Relaxed surfaces of Mo3O16Mn2MgBeAl4 (P3m1)

Miller indices refer to the conventional cell with roughly a = 5.7 Å, c = 9.6 Å. A slab's termination, or an adsorbate's site, needn't be the most stable one. Unless it was free, the lattice is the bulk crystal's, which may come from another functional.

A (01-11) slab (12 Al, 3 Be, 3 Mg, 6 Mn, 9 Mo and 48 O atoms, net moment 2 μB), relaxed in r2SCAN with the first 30 atoms held:
81
Lattice="5.7186 0 0 -2.8593 10.8019 0 0 0 27.646" pbc="T T F"
Mn 2.859 9.62 11.553
Be 0 5.752 11.691
Mo 0 2.338 11.797
O -1.285 6.704 12.035
O 1.285 6.704 12.035
Al 0 8.159 12.277
O 0 4.291 12.445
O -1.237 9.573 12.631
O 1.237 9.573 12.631
Al 2.859 0.183 12.707
O 2.859 4.086 12.701
O 1.492 1.589 12.87
O 4.226 1.589 12.87
Mg 2.859 6.327 13.252
Mo 1.274 3.35 13.758
Mo 4.444 3.35 13.758
O 0 8.071 14.21
O 2.859 7.954 14.458
Al -1.453 9.312 14.513
Al 1.453 9.312 14.513
O 0 10.555 14.536
O 1.545 5.129 14.724
O 4.173 5.129 14.724
O 2.859 10.47 14.83
O 2.859 2.88 15.03
Mn 0 6.358 15.094
O 0 2.773 15.167
Mn 2.859 1.088 15.955
Be 2.859 8.022 16.093
Mo 2.859 4.609 16.198
Be 2.859 3.514 7.621
O 1.654 4.488 7.71
O 4.065 4.487 7.71
O 2.859 1.979 8.002
Al 2.86 5.784 8.038
O -1.618 7.347 8.233
O 1.618 7.347 8.233
O 0.001 1.791 8.308
Mo 0.001 8.777 8.339
O -1.562 10.021 8.447
O 1.563 10.02 8.445
Mg 0 3.961 8.627
Al 2.86 8.746 8.564
Mo 1.585 1.079 9.306
Mo 4.134 1.079 9.306
O 2.859 5.742 9.886
O 0 5.668 10.071
Al -1.439 6.891 10.153
Al 1.44 6.891 10.153
O 1.3 2.826 10.337
O 4.419 2.827 10.336
O 0 8.166 10.301
O 2.859 8.159 10.268
O 0 0.603 10.641
O 2.859 0.454 10.746
Mn 2.859 3.937 10.703
O -1.603 9.027 16.488
O 1.57 9.024 16.454
Al 2.828 10.442 16.602
O 2.939 6.586 16.819
O 1.172 0.999 17.045
O 4.475 1.05 17.119
Al -0.022 2.528 17.085
O 0.004 6.29 17.062
O 4.334 3.814 17.242
O 1.393 3.802 17.269
Mg 0.008 8.534 17.8
Mo 4.167 5.6 18.22
Mo 1.598 5.757 18.17
Al 1.412 0.701 18.842
O -0.067 10.327 18.813
Al 4.099 0.801 18.892
O 1.45 7.458 18.945
O 0.081 2.15 19.021
O -1.344 7.303 19.048
O 2.753 10.496 19.116
O 2.656 1.91 19.439
O 0.175 4.888 19.379
Mn 2.978 8.562 19.359
Mn 1.395 3.427 19.495
O 2.774 4.829 19.469

A (11-20) slab (16 Al, 4 Be, 4 Mg, 8 Mn, 12 Mo and 64 O atoms), relaxed in r2SCAN:
108
Lattice="9.5997 0 0 0 9.9049 0 0 0 26.4022" pbc="T T F"
O 1.112 3.937 7.219
O 5.709 9.335 7.171
O 9.047 0.883 7.315
O 3.808 2.209 7.721
Al 4.901 0.761 7.813
Mo 9.595 2.691 7.782
Mn 6.56 8.264 8.523
Mn 2.009 5.035 8.696
O 8.256 3.599 8.769
Be 2.965 1.551 8.94
O 1.344 1.707 8.887
O 6.21 6.312 8.871
O 3.644 0.065 9.007
O 3.899 4.773 8.979
O 1.297 6.878 9.023
O 8.541 8.44 9.032
Mo 9.416 0.286 9.098
O 5.788 1.643 9.091
Al 4.678 3.149 9.092
Mg 2.762 8.257 9.235
Al 7.265 5.023 9.319
O 5.969 4.115 10.093
O 1.163 9.189 10.124
Mo 9.578 2.509 10.239
Al 4.892 5.745 10.212
O 3.635 2.232 10.315
O 8.498 5.811 10.304
Al 4.911 0.726 10.445
O 8.234 0.916 10.427
O 1.134 4.175 10.411
Mo 0.056 7.388 10.403
O 3.816 7.257 10.47
O 6.033 9.094 10.466
O 5.854 6.45 11.688
Al 5.025 8.102 11.738
O 8.518 8.416 11.727
Al 7.246 9.838 11.733
Mn 2.076 0.119 11.786
O 5.999 1.331 11.848
O 1.12 1.862 11.761
Mn 6.576 3.185 11.762
Mg 2.844 3.285 11.844
O 8.587 3.407 11.806
O 3.764 5.043 11.769
Mo 0.071 5.206 11.796
Be 3.106 6.528 11.78
O 1.485 6.674 11.769
O 3.985 9.751 11.818
O 3.819 7.247 13.042
Mo 0.002 7.402 13.011
O 6.091 9.067 12.995
O 1.19 4.114 13.089
Al 4.965 5.659 13.102
O 8.458 0.865 13.16
O 8.458 5.817 13.242
Al 4.965 0.706 13.3
O 1.19 9.066 13.313
O 3.819 2.294 13.36
Mo 0.002 2.45 13.392
O 6.091 4.115 13.407
O 3.764 0.09 14.633
Mo 0.071 0.254 14.606
Be 3.106 1.575 14.622
O 1.485 1.722 14.633
O 3.985 4.798 14.584
Mn 2.076 5.071 14.616
O 5.999 6.283 14.554
O 1.12 6.815 14.641
Mn 6.576 8.138 14.64
Mg 2.844 8.237 14.558
O 8.587 8.36 14.596
O 5.854 1.498 14.714
Al 5.025 3.15 14.664
O 8.518 3.464 14.675
Al 7.246 4.886 14.67
O 3.816 2.305 15.933
O 6.033 4.142 15.936
Mo 0.056 2.435 15.999
Al 4.911 5.679 15.957
O 8.234 5.868 15.976
O 1.134 9.128 15.991
O 8.498 0.859 16.099
O 3.635 7.184 16.088
Al 4.892 0.793 16.19
Mo 9.578 7.461 16.163
O 1.163 4.237 16.278
O 5.969 9.068 16.31
Al 7.265 0.071 17.083
Mg 2.762 3.304 17.167
Mo 9.416 5.239 17.304
O 5.788 6.596 17.312
Al 4.678 8.102 17.31
O 1.297 1.926 17.38
O 8.541 3.488 17.371
O 3.644 5.018 17.396
O 3.899 9.725 17.423
O 6.21 1.359 17.531
Be 2.965 6.504 17.462
O 1.344 6.66 17.515
O 8.256 8.552 17.633
Mn 2.009 0.083 17.706
Mn 6.56 3.311 17.879
Al 4.901 5.713 18.589
Mo 9.595 7.643 18.621
O 3.808 7.162 18.682
O 9.047 5.835 19.087
O 5.709 4.382 19.232
O 1.112 8.89 19.183

A (0001) slab (8 Al, 2 Be, 2 Mg, 4 Mn, 6 Mo and 32 O atoms, net moment 0.6 μB), relaxed in r2SCAN with the first 28 atoms held:
54
Lattice="5.7186 0 0 -2.8593 4.9525 0 0 0 32.9623" pbc="T T F"
Al 0 0 11.679
O 0 1.579 12.854
O -1.492 4.163 12.854
O 1.492 4.163 12.854
O 2.859 1.651 13.011
Mo -1.274 2.566 14.012
Mo 1.274 2.566 14.012
Mo 0 4.773 14.012
O 1.545 0.892 15.15
O 4.173 0.892 15.15
O 2.859 3.168 15.15
O 0 3.302 15.45
Mn 0 0 16.073
Mg 2.859 1.651 16.89
Be 0 3.302 17.094
O -1.285 2.56 17.782
O 1.285 2.56 17.782
O 0 4.786 17.782
O 0 0 18
Al 0 1.677 18.964
Al -1.407 4.114 18.964
Al 1.407 4.114 18.964
O 0 3.302 19.848
O 1.237 0.714 20.059
O 4.481 0.714 20.059
O 2.859 3.524 20.059
Mn 2.859 1.651 20.594
Al 0 0 21.279
Be 0 3.302 7.595
Mg 2.859 1.651 7.717
O -1.269 2.569 8.035
O 1.269 2.569 8.035
O 0 4.767 8.035
O 0 0 8.341
Al 0 1.609 9.298
Al -1.465 4.148 9.298
Al 1.465 4.148 9.298
O 0 3.302 10.071
O 1.255 0.724 10.399
O 4.464 0.724 10.399
O 2.859 3.504 10.399
Mn 2.859 1.651 11.064
O 0 1.588 22.4
O -1.484 4.158 22.4
O 1.484 4.158 22.4
O 2.859 1.651 22.573
Mo -1.268 2.57 23.584
Mo 1.268 2.57 23.584
Mo 0 4.765 23.584
O 1.517 0.876 24.666
O 4.202 0.876 24.666
O 2.859 3.201 24.666
O 0 3.302 25.001
Mn 0 0 25.44

A (10-12) slab (12 Al, 3 Be, 3 Mg, 6 Mn, 9 Mo and 48 O atoms, net moment 0.1 μB), relaxed in r2SCAN with the first 31 atoms held:
81
Lattice="5.7186 0 0 0 13.7935 0 0 0 24.9605" pbc="T T F"
O 0 12.73 10.737
O 2.859 13.001 10.777
O 1.367 5.297 11.078
O 4.351 5.297 11.078
Be 0 11.185 11.275
Mn 0 2.199 11.491
Mo 2.859 6.54 11.485
O 1.545 8.103 11.557
O 4.173 8.103 11.557
O 1.622 1.153 11.758
O 4.096 1.153 11.758
Al 1.407 13.07 12.053
Al 4.312 13.07 12.053
Mg 2.859 9.858 12.278
O 1.285 11.131 12.286
O 4.433 11.131 12.286
Mn 0 8.104 12.84
O 2.859 3.441 12.876
O 0 3.602 12.939
Mo 1.585 4.956 13.021
Mo 4.134 4.956 13.021
Al 2.859 1.49 13.132
O 2.859 13.408 13.25
O 0 13.102 13.253
O 0 6.181 13.419
O 2.859 6.485 13.541
Al 0 11.321 13.749
O 2.859 9.174 14.183
O 0 9.445 14.224
O 1.492 1.74 14.524
O 4.226 1.74 14.524
O 2.859 2.61 7.469
O 1.397 8.914 7.689
O 4.321 8.914 7.689
Be 2.859 1.158 7.956
Mn 2.859 5.809 7.958
Mo 0 10.239 8.163
O 1.254 11.75 8.237
O 4.464 11.75 8.237
O 1.334 4.74 8.393
O 4.385 4.74 8.393
O 1.566 0.937 8.819
O 4.152 0.937 8.819
Al 1.576 2.99 8.767
Al 4.143 2.99 8.767
Mg 0 13.343 8.86
Mn 2.859 11.718 9.212
O 0 7.046 9.395
O 2.859 7.174 9.45
Al 0 5.165 9.545
Mo 1.279 8.578 9.54
Mo 4.439 8.578 9.54
O 0 3.114 9.67
O 2.859 2.858 10.018
O 2.859 9.807 10.001
O 0 10.069 10.154
Al 2.859 1.038 10.335
Be 2.859 7.662 14.589
Mo 0 3.01 14.991
Mn 2.859 12.601 15.016
O 1.326 4.579 15.081
O 4.393 4.579 15.081
O 1.294 11.411 15.179
O 4.425 11.411 15.179
Mg 0 6.272 15.447
Al 1.422 9.505 15.543
Al 4.296 9.505 15.543
O 1.53 7.568 15.639
O 4.188 7.568 15.639
Mo 1.296 1.373 16.411
Mo 4.423 1.373 16.411
Al 0 11.723 16.363
O 2.859 0.104 16.502
Mn 2.859 4.57 16.57
O 0 13.521 16.723
O 2.859 9.409 16.764
O 0 9.969 16.753
O 2.859 2.565 16.894
Al 2.859 7.606 16.903
O 0 2.821 17.024
O 2.859 6.107 17.688
